Relaxed structures: P42/mnm FeGa3(101) on P42/mnm TiO2(100)

1 cell of FeGa3(101) on 4 of TiO2(100), with [010] along [001]; the film is strained by +2.7% and −4.1% in the plane and +1.3% along its normal. The learned potential PET-MAD placed the film on the substrate, for up to three pairs of terminations. DFT then relaxed up to 6 Å on each side of the interface, with the rest of the substrate held and the rest of the film rigid, and the same atoms of each slab alone.

The strained slab of P42/mnm FeGa3(101) alone (20 Fe and 60 Ga atoms), relaxed in r2SCAN+rVV10:
80
Lattice="5.9148 0 0 0 9.175 0 0 0 35.84" pbc="T T F"
Ga 4.92 0.224 6.903
Ga 0.531 6.915 7.001
Ga 1.019 2.457 7.144
Fe 1.212 0.034 7.424
Fe 0.077 4.63 7.415
Ga 2.993 1.094 8.466
Ga 4.278 5.709 8.467
Ga 4.876 3.078 8.705
Ga 2.298 7.688 8.806
Ga 1.304 5.068 9.297
Ga 0.149 0.504 9.425
Fe 4.191 1.677 10.424
Fe 3.103 6.259 10.41
Ga 3.103 3.746 10.813
Ga 4.185 8.334 10.814
Ga 5.151 5.573 11.148
Ga 2.166 1.002 11.206
Ga 0.122 2.847 11.407
Ga 1.247 7.404 11.448
Fe 0.12 0.292 11.861
Fe 1.27 4.884 11.855
Ga 4.227 1.498 12.924
Ga 3.083 6.087 12.924
Ga 2.182 3.411 13.4
Ga 5.133 7.992 13.399
Ga 1.279 0.727 13.878
Ga 0.119 5.313 13.878
Fe 3.086 1.921 14.944
Fe 4.226 6.507 14.945
Ga 4.213 3.964 15.315
Ga 3.099 8.554 15.315
Ga 5.136 1.22 15.655
Ga 2.178 5.801 15.656
Ga 1.253 3.061 16.006
Ga 0.149 7.644 16.01
Fe 1.267 0.518 16.377
Fe 0.128 5.105 16.38
Ga 3.083 1.712 17.442
Ga 4.227 6.298 17.442
Ga 5.133 3.618 17.918
Ga 2.182 8.212 17.918
Ga 0.119 0.939 18.396
Ga 1.279 5.527 18.396
Fe 4.226 2.133 19.464
Fe 3.086 6.722 19.462
Ga 3.099 4.179 19.833
Ga 4.213 8.765 19.834
Ga 2.178 1.427 20.174
Ga 5.136 6.021 20.173
Ga 0.149 3.269 20.529
Ga 1.253 7.861 20.525
Fe 0.128 0.73 20.898
Fe 1.267 5.318 20.895
Ga 4.227 1.923 21.96
Ga 3.083 6.512 21.96
Ga 2.182 3.837 22.436
Ga 5.133 8.418 22.436
Ga 1.279 1.153 22.915
Ga 0.119 5.739 22.914
Fe 3.073 2.361 23.985
Fe 4.238 6.939 23.991
Ga 4.226 4.401 24.387
Ga 3.068 8.966 24.405
Ga 5.122 1.661 24.647
Ga 2.196 6.248 24.688
Ga 1.234 3.509 25.034
Ga 0.137 8.097 25.036
Fe 1.241 0.977 25.404
Fe 0.144 5.568 25.424
Ga 3.099 2.165 26.431
Ga 4.27 6.765 26.553
Ga 5.306 4.146 27.097
Ga 1.935 8.719 27.097
Ga 0.004 1.493 27.351
Ga 1.344 6.077 27.367
Fe 4.156 2.603 28.434
Fe 3.041 7.184 28.421
Ga 3.933 0.206 28.727
Ga 3.435 4.876 28.818
Ga 1.89 2.488 28.911

The interface (20 Fe, 60 Ga, 64 O and 32 Ti atoms), relaxed in r2SCAN+rVV10:
176
Lattice="5.9148 0 0 0 9.175 0 0 0 56" pbc="T T F"
O 2.956 1.715 6.762
O 5.913 1.715 6.762
O 2.956 6.302 6.762
O 5.913 6.302 6.762
Ti 1.475 2.211 7.737
Ti 4.433 2.211 7.737
Ti 1.475 6.798 7.737
Ti 4.433 6.798 7.737
O 0.003 3.413 8.519
O 2.96 3.413 8.519
O 0.003 8 8.519
O 2.96 8 8.519
O 1.48 1.005 9.106
O 4.437 1.005 9.106
O 1.48 5.592 9.106
O 4.437 5.592 9.106
Ti 2.948 4.555 9.979
Ti 5.905 4.555 9.979
Ti 2.948 9.142 9.979
Ti 5.905 9.142 9.979
O 1.478 3.74 10.874
O 4.436 3.74 10.874
O 1.478 8.327 10.874
O 4.436 8.327 10.874
O 0.001 1.45 11.388
O 2.958 1.45 11.388
O 0.001 6.037 11.388
O 2.958 6.037 11.388
Ti 1.479 2.294 12.293
Ti 4.436 2.294 12.293
Ti 1.479 6.881 12.293
Ti 4.436 6.881 12.293
O 0 3.192 13.191
O 2.957 3.192 13.191
O 0 7.779 13.191
O 2.957 7.779 13.191
O 1.479 0.898 13.688
O 4.436 0.898 13.688
O 1.479 5.485 13.688
O 4.436 5.485 13.688
Ti 0 0 14.586
Ti 2.957 0 14.586
Ti 0 4.588 14.586
Ti 2.957 4.588 14.586
O 1.479 3.689 15.484
O 4.436 3.689 15.484
O 1.479 8.277 15.484
O 4.436 8.277 15.484
O 0 1.396 15.982
O 2.957 1.396 15.982
O 0 5.983 15.982
O 2.957 5.983 15.982
Ti 1.479 2.294 16.88
Ti 4.436 2.294 16.88
Ti 1.479 6.881 16.88
Ti 4.436 6.881 16.88
O 0 3.192 17.778
O 2.957 3.192 17.778
O 0 7.779 17.778
O 2.957 7.779 17.778
O 1.479 0.898 18.276
O 4.436 0.898 18.276
O 1.479 5.485 18.276
O 4.436 5.485 18.276
Ti 0 0 19.174
Ti 2.957 0 19.174
Ti 0 4.588 19.174
Ti 2.957 4.588 19.174
O 1.465 3.698 20.094
O 4.447 3.699 20.093
O 1.486 8.279 20.091
O 4.425 8.278 20.091
O 2.95 1.383 20.619
O 5.912 1.382 20.624
O 5.909 6.007 20.592
O 2.955 5.936 20.682
Ti 1.472 2.3 21.436
Ti 1.461 6.902 21.434
Ti 4.448 6.913 21.44
Ti 4.428 2.272 21.478
O 2.948 3.336 22.333
O 2.958 7.851 22.42
O 5.908 7.922 22.383
O 5.912 3.285 22.467
O 1.494 1.109 23.003
O 4.419 1.102 23.001
O 1.369 5.678 22.989
O 4.517 5.685 23.017
Ti 2.939 4.725 23.461
Ti 2.92 9.113 23.715
Ti 0.043 9.164 23.702
Ti 5.891 4.483 23.801
O 1.475 8.531 24.712
O 4.263 3.991 24.783
O 1.6 4.051 24.784
O 4.43 8.621 24.826
Ga 2.903 3.294 26
Ga 4.782 8.755 26.698
Ga 0.808 1.421 27.081
Fe 2.701 2.614 28.11
Ga 3.834 4.721 28.238
Fe 4.048 7.178 28.38
Ga 2.765 0.112 28.479
Ga 1.773 6.585 28.461
Ga 4.772 2.01 28.795
Ga 0.928 3.944 28.958
Ga 5.82 8.496 29.254
Fe 5.589 6.007 29.451
Fe 0.919 1.365 29.593
Ga 2.713 2.583 30.609
Ga 3.763 7.112 30.678
Ga 4.849 4.444 31.028
Ga 1.837 9.133 31.136
Ga 0.909 6.455 31.513
Ga 5.685 1.878 31.573
Fe 3.86 3.056 32.639
Fe 2.719 7.645 32.638
Ga 3.847 0.513 33.009
Ga 2.733 5.103 33.009
Ga 1.811 2.35 33.35
Ga 4.77 6.944 33.349
Ga 5.698 4.193 33.704
Ga 0.887 8.785 33.7
Fe 5.677 1.654 34.073
Fe 0.901 6.242 34.071
Ga 3.861 2.847 35.136
Ga 2.717 7.436 35.136
Ga 4.766 0.167 35.611
Ga 1.816 4.761 35.612
Ga 0.913 2.076 36.09
Ga 5.668 6.663 36.09
Fe 2.719 3.271 37.156
Fe 3.86 7.857 37.157
Ga 2.733 0.728 37.527
Ga 3.847 5.314 37.527
Ga 4.77 2.57 37.867
Ga 1.811 7.151 37.868
Ga 0.887 4.41 38.218
Ga 5.698 8.994 38.222
Fe 0.901 1.867 38.589
Fe 5.677 6.454 38.592
Ga 2.717 3.062 39.654
Ga 3.861 7.648 39.654
Ga 1.816 0.386 40.13
Ga 4.766 4.967 40.13
Ga 5.668 2.288 40.608
Ga 0.913 6.877 40.608
Fe 3.86 3.482 41.675
Fe 2.719 8.071 41.674
Ga 3.847 0.939 42.045
Ga 2.733 5.529 42.045
Ga 1.811 2.776 42.386
Ga 4.77 7.37 42.385
Ga 0.887 0.036 42.737
Ga 5.698 4.619 42.74
Fe 5.677 2.08 43.11
Fe 0.901 6.668 43.107
Ga 3.827 3.293 44.158
Ga 2.717 7.839 44.233
Ga 4.738 0.629 44.657
Ga 1.79 5.221 44.678
Ga 0.936 2.543 45.098
Ga 5.759 7.169 45.093
Fe 2.674 3.755 46.202
Fe 3.917 8.311 46.244
Ga 2.718 1.216 46.56
Ga 4.802 3.165 46.678
Ga 3.788 5.783 46.695
Ga 1.905 7.747 47.343
Ga 0.837 5.048 47.371
Fe 5.569 7.159 47.367
Ga 5.531 0.407 47.453
Fe 0.853 2.445 47.677
Ga 2.797 3.315 48.645
Ga 1.767 0.653 49.116
Ga 5.213 2.941 49.265

The strained slab of P42/mnm FeGa3(101) alone (20 Fe and 60 Ga atoms), relaxed in r2SCAN+rVV10:
80
Lattice="5.9148 0 0 0 9.175 0 0 0 35.84" pbc="T T F"
Ga 4.26 1.95 6.522
Ga 4.177 8.482 6.529
Ga 0.818 2.096 7.083
Ga 3.781 4.784 8.109
Fe 2.761 2.691 8.186
Fe 3.948 7.19 8.423
Ga 2.652 0.21 8.528
Ga 1.705 6.626 8.583
Ga 0.964 4.055 9.037
Ga 4.75 2.14 9.11
Ga 5.722 8.617 9.082
Fe 5.531 6.091 9.492
Fe 0.882 1.415 9.629
Ga 2.655 2.645 10.676
Ga 3.745 7.169 10.739
Ga 4.773 4.52 11.054
Ga 1.77 9.165 11.163
Ga 0.857 6.525 11.564
Ga 5.676 1.932 11.653
Fe 3.82 3.124 12.69
Fe 2.679 7.714 12.688
Ga 3.807 0.582 13.06
Ga 2.693 5.171 13.059
Ga 1.772 2.419 13.4
Ga 4.73 7.012 13.399
Ga 5.658 4.261 13.755
Ga 0.847 8.853 13.751
Fe 5.637 1.722 14.124
Fe 0.861 6.31 14.121
Ga 3.821 2.915 15.186
Ga 2.677 7.504 15.187
Ga 4.727 0.235 15.662
Ga 1.776 4.829 15.662
Ga 0.873 2.145 16.141
Ga 5.628 6.731 16.14
Fe 2.679 3.339 17.207
Fe 3.82 7.925 17.208
Ga 2.693 0.796 17.578
Ga 3.807 5.382 17.578
Ga 4.73 2.638 17.918
Ga 1.772 7.219 17.919
Ga 0.847 4.478 18.269
Ga 5.658 9.062 18.273
Fe 0.861 1.936 18.639
Fe 5.637 6.522 18.642
Ga 2.677 3.13 19.705
Ga 3.821 7.716 19.704
Ga 1.776 0.455 20.181
Ga 4.727 5.035 20.18
Ga 5.628 2.357 20.658
Ga 0.873 6.945 20.659
Fe 3.82 3.55 21.726
Fe 2.679 8.139 21.725
Ga 3.807 1.008 22.096
Ga 2.693 5.597 22.096
Ga 1.772 2.845 22.437
Ga 4.73 7.438 22.436
Ga 0.847 0.104 22.787
Ga 5.658 4.687 22.791
Fe 5.637 2.148 23.16
Fe 0.861 6.736 23.158
Ga 3.787 3.361 24.208
Ga 2.677 7.907 24.284
Ga 4.699 0.697 24.708
Ga 1.75 5.289 24.729
Ga 0.896 2.612 25.149
Ga 5.719 7.237 25.144
Fe 2.634 3.823 26.253
Fe 3.877 8.379 26.294
Ga 2.678 1.284 26.611
Ga 4.762 3.233 26.729
Ga 3.748 5.851 26.745
Ga 0.797 5.116 27.422
Fe 5.529 7.227 27.417
Ga 1.865 7.816 27.393
Ga 5.491 0.476 27.503
Fe 0.813 2.513 27.728
Ga 2.757 3.384 28.696
Ga 1.727 0.721 29.167
Ga 5.173 3.01 29.316

The interface (20 Fe, 60 Ga, 64 O and 32 Ti atoms), relaxed in r2SCAN+rVV10:
176
Lattice="5.9148 0 0 0 9.175 0 0 0 56" pbc="T T F"
O 2.956 1.715 7.16
O 5.913 1.715 7.16
O 2.956 6.302 7.16
O 5.913 6.302 7.16
Ti 1.475 2.211 8.135
Ti 4.433 2.211 8.135
Ti 1.475 6.798 8.135
Ti 4.433 6.798 8.135
O 0.003 3.413 8.916
O 2.96 3.413 8.916
O 0.003 8 8.916
O 2.96 8 8.916
O 1.48 1.005 9.503
O 4.437 1.005 9.503
O 1.48 5.592 9.503
O 4.437 5.592 9.503
Ti 2.948 4.555 10.376
Ti 5.905 4.555 10.376
Ti 2.948 9.142 10.376
Ti 5.905 9.142 10.376
O 1.478 3.74 11.271
O 4.436 3.74 11.271
O 1.478 8.327 11.271
O 4.436 8.327 11.271
O 0.001 1.45 11.785
O 2.958 1.45 11.785
O 0.001 6.037 11.785
O 2.958 6.037 11.785
Ti 1.479 2.294 12.69
Ti 4.436 2.294 12.69
Ti 1.479 6.881 12.69
Ti 4.436 6.881 12.69
O 0 3.192 13.588
O 2.957 3.192 13.588
O 0 7.779 13.588
O 2.957 7.779 13.588
O 1.479 0.898 14.086
O 4.436 0.898 14.086
O 1.479 5.485 14.086
O 4.436 5.485 14.086
Ti 0 0 14.984
Ti 2.957 0 14.984
Ti 0 4.588 14.984
Ti 2.957 4.588 14.984
O 1.479 3.689 15.882
O 4.436 3.689 15.882
O 1.479 8.277 15.882
O 4.436 8.277 15.882
O 0 1.396 16.379
O 2.957 1.396 16.379
O 0 5.983 16.379
O 2.957 5.983 16.379
Ti 1.479 2.294 17.277
Ti 4.436 2.294 17.277
Ti 1.479 6.881 17.277
Ti 4.436 6.881 17.277
O 0 3.192 18.175
O 2.957 3.192 18.175
O 0 7.779 18.175
O 2.957 7.779 18.175
O 1.479 0.898 18.673
O 4.436 0.898 18.673
O 1.479 5.485 18.673
O 4.436 5.485 18.673
Ti 0 0 19.571
Ti 2.957 0 19.571
Ti 0 4.588 19.571
Ti 2.957 4.588 19.571
O 1.478 3.681 20.485
O 4.452 3.68 20.477
O 1.493 8.274 20.495
O 4.438 8.27 20.489
O 0.03 1.362 21.038
O 2.962 1.375 21.037
O 0.025 5.984 21.006
O 2.975 5.935 21.063
Ti 1.473 2.334 21.842
Ti 4.475 2.298 21.848
Ti 1.487 6.899 21.847
Ti 4.464 6.895 21.829
O 2.985 3.309 22.713
O 0.018 3.284 22.825
O 3.008 7.868 22.849
O 5.914 7.909 22.793
O 4.435 1.069 23.401
O 1.467 5.678 23.389
O 4.535 5.661 23.412
O 1.523 1.086 23.477
Ti 2.983 4.69 23.848
Ti 0.035 0.009 24.052
Ti 2.955 9.143 24.13
Ti 0 4.52 24.301
O 1.648 3.877 25.089
O 1.477 8.42 25.147
O 4.309 3.926 25.181
O 4.525 8.791 25.385
Ga 2.958 2.923 26.148
Ga 0.947 6.748 26.087
Ga 4.232 0.503 27.015
Fe 2.651 1.804 28.05
Ga 1.46 3.786 28.23
Fe 1.4 6.205 28.288
Ga 3.647 5.647 28.431
Ga 2.468 8.367 28.409
Ga 0.577 1.1 28.5
Ga 4.466 3.033 28.97
Ga 5.574 7.596 28.956
Fe 4.501 0.399 29.374
Fe 5.721 5.08 29.395
Ga 2.658 1.611 30.467
Ga 1.617 6.167 30.596
Ga 0.592 3.526 30.948
Ga 3.61 8.163 30.963
Ga 5.658 0.938 31.399
Ga 4.518 5.53 31.424
Fe 1.569 2.116 32.515
Fe 2.71 6.702 32.516
Ga 2.697 4.159 32.886
Ga 1.583 8.748 32.886
Ga 3.62 1.415 33.226
Ga 0.661 5.996 33.227
Ga 5.652 3.255 33.578
Ga 4.548 7.838 33.581
Fe 5.666 0.712 33.948
Fe 4.527 5.299 33.951
Ga 1.567 1.906 35.013
Ga 2.711 6.492 35.013
Ga 3.617 3.812 35.489
Ga 0.666 8.406 35.489
Ga 4.518 1.133 35.967
Ga 5.678 5.722 35.968
Fe 2.71 2.327 37.035
Fe 1.569 6.916 37.033
Ga 1.583 4.373 37.404
Ga 2.697 8.959 37.405
Ga 0.661 1.621 37.745
Ga 3.62 6.215 37.744
Ga 4.548 3.464 38.1
Ga 5.652 8.055 38.096
Fe 4.527 0.924 38.469
Fe 5.666 5.513 38.466
Ga 2.711 2.118 39.531
Ga 1.567 6.707 39.532
Ga 0.666 4.032 40.007
Ga 3.617 8.613 40.007
Ga 5.678 1.347 40.486
Ga 4.518 5.934 40.485
Fe 1.569 2.542 41.552
Fe 2.71 7.128 41.553
Ga 2.697 4.585 41.923
Ga 1.583 9.174 41.923
Ga 3.62 1.84 42.263
Ga 0.661 6.422 42.264
Ga 5.652 3.681 42.614
Ga 4.548 8.264 42.618
Fe 5.666 1.138 42.984
Fe 4.527 5.725 42.987
Ga 1.562 2.31 44.062
Ga 2.722 6.913 44.112
Ga 3.624 4.256 44.523
Ga 0.67 8.845 44.548
Ga 4.498 1.575 44.946
Ga 5.575 6.245 45.041
Fe 2.719 2.78 46.052
Fe 1.539 7.373 46.1
Ga 1.634 4.891 46.303
Ga 2.689 0.179 46.577
Ga 0.625 2.14 46.803
Ga 3.594 6.776 47.106
Ga 5.581 8.63 47.24
Fe 4.387 1.578 47.334
Ga 4.448 4.028 47.265
Fe 5.716 5.984 47.465
Ga 2.671 2.473 48.691
Ga 1.485 6.989 48.671
Ga 0.779 4.231 48.799

The strained slab of P42/mnm FeGa3(101) alone (20 Fe and 60 Ga atoms), relaxed in r2SCAN+rVV10:
80
Lattice="5.9148 0 0 0 9.175 0 0 0 35.84" pbc="T T F"
Ga 1.294 1.066 6.697
Ga 1.37 7.597 6.707
Ga 4.737 1.206 7.259
Ga 1.773 3.896 8.282
Fe 2.793 1.803 8.358
Fe 1.605 6.301 8.597
Ga 2.903 8.496 8.701
Ga 3.849 5.736 8.76
Ga 4.591 3.166 9.212
Ga 0.806 1.25 9.286
Ga 5.745 7.727 9.256
Fe 0.025 5.204 9.664
Fe 4.672 0.527 9.8
Ga 2.9 1.756 10.849
Ga 1.81 6.283 10.913
Ga 0.783 3.634 11.227
Ga 3.786 8.279 11.341
Ga 4.699 5.638 11.74
Ga 5.793 1.044 11.826
Fe 1.736 2.238 12.861
Fe 2.876 6.824 12.862
Ga 2.863 4.281 13.232
Ga 1.75 8.87 13.232
Ga 3.786 1.537 13.572
Ga 0.828 6.118 13.573
Ga 5.818 3.377 13.923
Ga 4.714 7.961 13.927
Fe 5.832 0.835 14.294
Fe 4.693 5.421 14.296
Ga 1.734 2.029 15.359
Ga 2.878 6.615 15.359
Ga 3.783 3.935 15.834
Ga 0.833 8.529 15.835
Ga 4.684 1.256 16.313
Ga 5.844 5.844 16.313
Fe 2.876 2.45 17.38
Fe 1.736 7.039 17.379
Ga 1.75 4.496 17.75
Ga 2.863 9.082 17.75
Ga 0.828 1.744 18.091
Ga 3.786 6.337 18.09
Ga 4.714 3.586 18.445
Ga 5.818 8.178 18.441
Fe 4.693 1.047 18.814
Fe 5.832 5.635 18.812
Ga 2.878 2.24 19.877
Ga 1.734 6.829 19.877
Ga 0.833 4.154 20.353
Ga 3.783 8.735 20.353
Ga 5.844 1.47 20.831
Ga 4.684 6.056 20.831
Fe 1.736 2.664 21.897
Fe 2.876 7.25 21.899
Ga 1.75 0.121 22.268
Ga 2.863 4.707 22.269
Ga 3.786 1.963 22.608
Ga 0.828 6.544 22.609
Ga 5.818 3.803 22.96
Ga 4.714 8.387 22.963
Fe 5.832 1.261 23.33
Fe 4.693 5.847 23.333
Ga 1.729 2.432 24.407
Ga 2.889 7.035 24.457
Ga 3.791 4.378 24.868
Ga 0.836 8.968 24.893
Ga 4.665 1.698 25.292
Ga 5.741 6.368 25.387
Fe 2.885 2.903 26.398
Fe 1.705 7.495 26.446
Ga 1.8 5.013 26.648
Ga 2.856 0.301 26.923
Ga 0.792 2.263 27.149
Ga 3.76 6.898 27.452
Ga 4.614 4.151 27.611
Ga 5.747 8.753 27.586
Fe 4.554 1.701 27.679
Fe 5.882 6.107 27.81
Ga 2.838 2.595 29.037
Ga 1.652 7.112 29.016
Ga 0.945 4.354 29.144
